Relaxed crystal structures

RhIrB (Pnma), relaxed in r2SCAN:
{"group": "Pnma", "cell": {"a": 8.982, "b": 2.811, "c": 5.587}, "sites": [["Rh", "4c", 0.1143, 0.25, 0.1092], ["Ir", "4c", 0.1168, 0.25, 0.5909], ["B", "4c", 0.3044, 0.25, 0.3555]]}

Rh3Cu (I4/mmm), relaxed in r2SCAN:
{"group": "I4/mmm", "cell": {"a": 3.745, "c": 7.552}, "sites": [["Rh", "2a", 0, 0, 0], ["Rh", "4d", 0, 0.5, 0.25], ["Cu", "2b", 0, 0, 0.5]]}

Rh3Cu (R-3m), relaxed in r2SCAN:
{"group": "R-3m", "cell": {"a": 2.674, "c": 25.734}, "sites": [["Cu", "3a", 0, 0, 0], ["Rh", "3b", 0, 0, 0.5], ["Rh", "6c", 0, 0, 0.2514]]}

La2Rh6B (Fm-3m), relaxed in r2SCAN:
{"group": "Fm-3m", "cell": {"a": 8.351}, "sites": [["La", "8c", 0.25, 0.25, 0.25], ["Rh", "24e", 0.2559, 0, 0], ["B", "4a", 0, 0, 0]]}

RhAs (Pnma), relaxed in r2SCAN:
{"group": "Pnma", "cell": {"a": 5.674, "b": 3.614, "c": 6.091}, "sites": [["Rh", "4c", -0.0009, 0.25, 0.1953], ["As", "4c", 0.1968, 0.25, 0.5861]]}

RhAs (Pnma), relaxed in PBEsol:
{"group": "Pnma", "cell": {"a": 5.611, "b": 3.608, "c": 6.044}, "sites": [["Rh", "4c", 0.0025, 0.25, 0.1932], ["As", "4c", 0.1936, 0.25, 0.587]]}

LaRh3P (I4mm), relaxed in r2SCAN:
{"group": "I4mm", "cell": {"a": 4.081, "c": 10.392}, "sites": [["La", "2a", 0, 0, 0], ["Rh", "2a", 0, 0, 0.4297], ["Rh", "4b", 0, 0.5, 0.2485], ["P", "2a", 0, 0, 0.6452]]}

LaRh3P (P4mm), relaxed in r2SCAN:
{"group": "P4mm", "cell": {"a": 4.116, "c": 5.118}, "sites": [["La", "1b", 0.5, 0.5, 0.138], ["Rh", "1a", 0, 0, 0.0196], ["Rh", "2c", 0.5, 0, 0.6558], ["P", "1a", 0, 0, 0.4547]]}
